Relaxed structures: R-3m SrCN2(11-20) on Pnma Sr2Si(100)

4 cells of SrCN2(11-20) on 3 of Sr2Si(100), with [4-40-1] along [011]; the film is strained by +4.7% and +1.6% in the plane and −2.2% along its normal. The learned potential PET-MAD placed the film on the substrate, for up to three pairs of terminations. DFT then relaxed up to 6 Å on each side of the interface, with the rest of the substrate held and the rest of the film rigid, and the same atoms of each slab alone.

The interface (40 C, 80 N, 36 Si and 112 Sr atoms), relaxed in r2SCAN+rVV10:
268
Lattice="5.1204 9.5599 0 -10.2409 9.5599 0 0 0 56" pbc="T T F"
Sr -3.839 7.679 6.684
Sr 1.281 7.679 6.684
Sr -3.839 17.239 6.684
Sr -3.842 3.753 7.176
Sr 1.278 3.753 7.176
Sr -3.842 13.313 7.176
Si -1.276 5.834 7.947
Si -6.396 15.394 7.947
Si -1.276 15.394 7.947
Si -8.959 10.506 8.37
Si -3.839 10.506 8.37
Si 1.282 10.506 8.37
Sr -6.398 8.96 9.026
Sr -1.278 8.96 9.026
Sr 3.843 8.96 9.026
Sr -1.274 3.102 10.008
Sr -6.395 12.662 10.008
Sr -1.274 12.662 10.008
Sr -3.834 6.441 10.351
Sr 1.287 6.441 10.351
Sr -3.834 16.001 10.351
Sr -8.962 10.287 11.521
Sr -3.841 10.287 11.521
Sr 1.279 10.287 11.521
Si -6.401 8.579 12.229
Si -1.28 8.579 12.229
Si 3.84 8.579 12.229
Si -3.84 3.799 12.286
Si 1.28 3.799 12.286
Si -3.84 13.358 12.286
Sr -1.28 5.524 13.051
Sr -6.401 15.084 13.051
Sr -1.28 15.084 13.051
Sr -1.28 1.676 14.126
Sr -6.401 11.236 14.126
Sr -1.28 11.236 14.126
Sr -3.84 7.884 14.435
Sr 1.28 7.883 14.435
Sr -3.84 17.443 14.435
Sr -3.84 4.036 15.51
Sr 1.28 4.036 15.51
Sr -3.84 13.595 15.51
Si -1.28 5.761 16.275
Si -8.961 10.541 16.331
Si -3.84 10.541 16.331
Si 1.28 10.541 16.331
Si -6.401 15.321 16.275
Si -1.28 15.321 16.275
Sr -6.401 8.816 17.096
Sr -1.28 8.816 17.096
Sr 3.84 8.816 17.096
Sr -1.28 3.103 18.171
Sr -6.401 12.663 18.171
Sr -1.28 12.663 18.171
Sr -3.84 6.456 18.481
Sr 1.28 6.456 18.481
Sr -3.84 16.016 18.481
Sr -8.961 10.304 19.555
Sr -3.84 10.304 19.555
Sr 1.28 10.304 19.555
Si -6.401 8.579 20.32
Si -1.28 8.579 20.32
Si 3.84 8.579 20.32
Si -3.84 3.799 20.377
Si 1.28 3.799 20.377
Si -3.84 13.358 20.377
Sr -1.28 5.524 21.142
Sr -6.401 15.084 21.142
Sr -1.28 15.084 21.142
Sr -1.28 1.676 22.216
Sr -6.401 11.236 22.216
Sr -1.28 11.236 22.216
Sr -3.84 7.884 22.526
Sr 1.28 7.883 22.526
Sr -3.84 17.443 22.526
Sr -3.84 4.036 23.601
Sr 1.28 4.036 23.601
Sr -3.84 13.595 23.601
Si -1.28 5.761 24.366
Si -8.961 10.541 24.422
Si -3.84 10.541 24.422
Si 1.28 10.541 24.422
Si -6.401 15.321 24.366
Si -1.28 15.321 24.366
Sr 3.793 8.842 25.083
Sr -6.428 8.793 25.228
Sr -1.199 8.813 25.248
Sr -1.127 12.521 26.052
Sr -1.345 3.187 26.363
Sr -6.431 12.753 26.404
Sr -3.573 6.497 26.585
Sr -4.245 16.005 26.64
Sr 1.282 6.42 26.788
Sr -9.09 10.409 27.535
Sr -3.785 10.216 27.685
Sr 1.464 10.222 27.817
Si -3.965 3.828 28.246
Si 3.95 8.435 28.199
Si -6.44 8.753 28.377
Sr -1.289 15.26 28.48
Si -1.191 8.628 28.593
Si 1.356 3.751 28.707
Si -3.971 13.477 28.855
Sr -1.394 5.389 29.685
Sr -1.286 11.775 29.919
Sr -6.911 15.455 29.854
Sr -6.256 11.434 30.097
Sr -3.866 17.763 30.213
Sr -4.145 7.655 31.766
Sr 0.748 2.611 31.899
Sr 1.195 9.399 31.884
N -8.04 9.911 31.946
N -2.774 5.575 32.101
Sr -3.797 14.328 32.083
N -5.192 16.567 32.053
C 3.832 7.166 32.21
N 2.613 7.253 32.233
C -6.827 9.816 32.183
C -1.644 5.153 32.315
N -5.608 9.808 32.287
N -0.133 11.511 32.274
N -0.497 4.709 32.353
C -1.276 11.895 32.511
N -2.429 12.311 32.539
Sr -3.99 3.777 33.696
N -5.338 6.215 33.705
N -2.706 8.649 33.749
N -7.861 13.249 33.679
C -6.63 13.246 33.735
C -6.563 6.235 33.813
N -0.255 8.367 33.777
C -1.48 8.508 33.758
N 2.414 10.846 33.763
C 3.641 10.821 33.842
N -5.395 13.242 33.786
N -0.246 1.244 33.895
Sr 1.058 6.054 33.894
N -2.675 15.812 33.898
Sr -4.025 10.924 33.967
Sr -4.046 18.084 33.956
N -2.701 4.922 35.719
Sr -3.988 7.301 35.714
Sr 1.031 9.749 35.723
N -0.23 12.169 35.715
Sr 1.097 2.529 35.764
C -1.469 4.89 35.781
N -0.238 4.857 35.842
C 3.617 7.334 35.793
N 2.387 7.371 35.786
N -5.344 9.642 35.834
N -7.806 9.747 35.789
C -6.574 9.693 35.812
C -1.461 12.178 35.794
Sr -4.037 14.511 35.791
N -5.39 16.854 35.797
N -2.692 12.186 35.873
N -0.238 1.377 37.693
Sr 1.089 6.134 37.691
N -5.358 6.157 37.693
N -2.708 8.505 37.692
C -1.473 8.527 37.691
N -0.238 8.547 37.693
Sr -4.031 10.914 37.691
N 2.412 10.895 37.692
C 3.648 10.917 37.691
N -7.829 13.285 37.692
C -6.593 13.307 37.691
N -5.358 13.327 37.693
Sr 1.089 13.303 37.691
N -2.708 15.675 37.692
C -1.473 15.697 37.691
Sr -4.031 18.083 37.691
Sr 1.089 2.549 39.625
N -2.708 4.92 39.625
C -1.473 4.942 39.625
N -0.238 4.962 39.626
Sr -4.031 7.329 39.625
N 2.412 7.31 39.625
C 3.648 7.332 39.625
N -7.829 9.7 39.625
C -6.593 9.722 39.625
N -5.358 9.742 39.626
Sr 1.089 9.719 39.625
N -2.708 12.09 39.625
C -1.473 12.112 39.625
N -0.238 12.132 39.626
Sr -4.031 14.498 39.625
N -5.358 16.912 39.626
N -0.238 1.377 41.559
Sr 1.089 6.134 41.558
N -5.358 6.157 41.559
N -2.708 8.505 41.559
C -1.473 8.527 41.558
N -0.238 8.547 41.559
Sr -4.031 10.914 41.558
N 2.412 10.895 41.559
C 3.648 10.917 41.558
N -7.829 13.285 41.559
C -6.593 13.307 41.558
N -5.358 13.327 41.559
Sr 1.089 13.303 41.558
N -2.708 15.675 41.559
C -1.473 15.697 41.558
Sr -4.031 18.083 41.558
Sr 1.089 2.549 43.491
N -2.708 4.92 43.492
C -1.473 4.942 43.492
N -0.238 4.962 43.493
Sr -4.031 7.329 43.491
N 2.412 7.31 43.492
C 3.648 7.332 43.492
N -7.829 9.7 43.492
C -6.593 9.722 43.492
N -5.358 9.742 43.493
Sr 1.089 9.719 43.491
N -2.708 12.09 43.492
C -1.473 12.112 43.492
N -0.238 12.132 43.493
Sr -4.031 14.498 43.491
N -5.358 16.912 43.493
N -0.236 1.334 45.448
N -5.356 6.114 45.448
Sr 1.094 6.135 45.398
C -1.469 8.529 45.446
N -0.236 8.504 45.448
N -2.702 8.554 45.433
Sr -4.027 10.915 45.398
N 2.418 10.944 45.433
C 3.651 10.919 45.446
N -7.822 13.334 45.433
C -6.59 13.309 45.446
N -5.356 13.284 45.448
Sr 1.094 13.305 45.398
N -2.702 15.724 45.433
C -1.469 15.699 45.446
Sr -4.027 18.085 45.398
C -1.456 4.945 47.355
N -0.228 4.888 47.374
N -2.684 5.004 47.351
C 3.664 7.335 47.355
N 2.437 7.394 47.351
C -6.577 9.725 47.355
N -5.349 9.668 47.374
N -7.804 9.784 47.351
C -1.456 12.115 47.355
N -0.228 12.058 47.374
N -2.684 12.174 47.351
N -5.349 16.837 47.374
Sr 1.1 2.551 47.477
Sr -4.021 7.331 47.477
Sr 1.1 9.721 47.477
Sr -4.021 14.501 47.477
Sr -3.999 3.747 49.104
Sr 1.121 6.137 49.104
Sr -9.119 8.527 49.104
N -2.635 8.833 49.131
Sr -3.999 10.917 49.104
N 2.486 11.223 49.131
N -7.755 13.613 49.131
N -2.635 16.003 49.131
N -0.254 1.042 49.15
C -1.444 1.353 49.16
N -5.374 5.822 49.15
C -6.564 6.133 49.16
N -0.254 8.212 49.15
C -1.444 8.523 49.16
N -5.374 12.992 49.15
C -6.564 13.303 49.16

The strained slab of R-3m SrCN2(11-20) alone (40 C, 80 N and 40 Sr atoms), relaxed in r2SCAN+rVV10:
160
Lattice="5.1204 9.5599 0 -10.2409 9.5599 0 0 0 30.24" pbc="T T F"
Sr 1.139 2.602 6.622
N -0.234 4.67 6.603
C -1.424 4.989 6.599
N -2.613 5.31 6.614
Sr -3.981 7.382 6.622
C 3.697 7.379 6.599
N 2.508 7.699 6.615
N -5.355 9.45 6.602
C -6.544 9.77 6.599
Sr 1.14 9.772 6.622
N -7.733 10.09 6.615
N -0.234 11.839 6.602
C -1.423 12.159 6.599
N -2.612 12.48 6.615
Sr -3.981 14.552 6.622
N -5.354 16.62 6.602
Sr -3.993 3.797 8.266
Sr 1.127 6.187 8.266
Sr -9.114 8.577 8.266
Sr -3.993 10.967 8.266
C -1.431 1.409 8.367
N -0.202 1.358 8.356
N -5.322 6.138 8.356
C -6.552 6.189 8.367
N -0.202 8.528 8.356
N -2.661 8.629 8.371
C -1.431 8.579 8.367
N 2.459 11.019 8.371
N -5.322 13.308 8.356
N -7.782 13.409 8.371
C -6.552 13.359 8.367
N -2.661 15.799 8.371
Sr 1.118 2.602 10.32
N -2.676 5.018 10.295
C -1.442 4.994 10.29
N -0.207 4.969 10.287
Sr -4.003 7.382 10.32
N 2.444 7.408 10.295
C 3.679 7.384 10.29
N -5.327 9.749 10.287
N -7.797 9.798 10.295
C -6.562 9.774 10.29
Sr 1.118 9.772 10.32
N -0.207 12.139 10.287
N -2.676 12.188 10.295
C -1.442 12.164 10.29
Sr -4.003 14.552 10.32
N -5.328 16.919 10.287
C -1.446 1.409 12.22
N -0.211 1.429 12.221
Sr -4.005 3.796 12.219
C -6.567 6.189 12.22
N -5.332 6.209 12.221
Sr 1.115 6.186 12.219
Sr -9.126 8.576 12.219
N -2.682 8.557 12.22
C -1.446 8.579 12.22
N -0.211 8.599 12.221
N 2.439 10.947 12.22
Sr -4.005 10.966 12.219
N -7.802 13.337 12.22
C -6.567 13.359 12.22
N -5.332 13.379 12.221
N -2.682 15.727 12.22
Sr 1.115 2.601 14.153
N -2.682 4.972 14.154
C -1.446 4.994 14.153
N -0.211 5.014 14.154
Sr -4.005 7.381 14.153
N 2.439 7.362 14.154
C 3.674 7.384 14.153
N -7.802 9.752 14.154
C -6.567 9.774 14.153
N -5.332 9.794 14.154
Sr 1.115 9.771 14.153
N -2.682 12.142 14.154
C -1.446 12.164 14.153
N -0.211 12.184 14.154
Sr -4.005 14.551 14.153
N -5.332 16.964 14.154
C -1.446 1.409 16.087
N -0.211 1.429 16.088
Sr -4.005 3.796 16.086
C -6.567 6.189 16.087
N -5.332 6.209 16.088
Sr 1.115 6.186 16.086
Sr -9.126 8.576 16.086
N -2.682 8.557 16.087
C -1.446 8.579 16.087
N -0.211 8.599 16.088
N 2.439 10.947 16.087
Sr -4.005 10.966 16.086
N -7.802 13.337 16.087
C -6.567 13.359 16.087
N -5.332 13.379 16.088
N -2.682 15.727 16.087
Sr 1.115 2.601 18.02
N -2.682 4.972 18.02
C -1.446 4.994 18.02
N -0.211 5.014 18.021
Sr -4.005 7.381 18.02
N 2.439 7.362 18.02
C 3.674 7.384 18.02
N -7.802 9.752 18.02
C -6.567 9.774 18.02
N -5.332 9.794 18.021
Sr 1.115 9.771 18.02
N -2.682 12.142 18.02
C -1.446 12.164 18.02
N -0.211 12.184 18.021
Sr -4.005 14.551 18.02
N -5.332 16.964 18.021
Sr -4 3.797 19.926
Sr 1.12 6.187 19.926
Sr -9.121 8.577 19.926
Sr -4 10.967 19.926
C -1.443 1.411 19.974
N -0.21 1.386 19.976
C -6.563 6.191 19.974
N -5.33 6.166 19.976
N -2.676 8.606 19.961
C -1.443 8.581 19.974
N -0.21 8.556 19.976
N 2.445 10.996 19.961
N -5.33 13.336 19.976
N -7.796 13.386 19.961
C -6.563 13.361 19.974
N -2.676 15.776 19.961
N -0.202 4.94 21.902
C -1.43 4.997 21.884
N -2.657 5.056 21.879
N 2.463 7.446 21.879
C 3.691 7.387 21.884
N -5.322 9.72 21.902
N -7.778 9.836 21.879
C -6.55 9.777 21.884
N -0.202 12.11 21.902
N -2.657 12.226 21.879
C -1.43 12.167 21.884
N -5.323 16.89 21.902
Sr 1.126 2.603 22.006
Sr -3.994 7.383 22.006
Sr 1.126 9.773 22.006
Sr -3.994 14.553 22.006
Sr -3.973 3.8 23.632
Sr 1.148 6.189 23.632
Sr -9.093 8.58 23.632
Sr -3.973 10.97 23.632
N -0.228 1.095 23.679
C -1.418 1.405 23.688
N -5.348 5.874 23.679
C -6.538 6.185 23.688
N -0.228 8.264 23.679
C -1.418 8.575 23.688
N -2.608 8.885 23.659
N 2.512 11.275 23.659
N -5.348 13.044 23.679
C -6.538 13.355 23.688
N -7.729 13.665 23.659
N -2.608 16.055 23.659
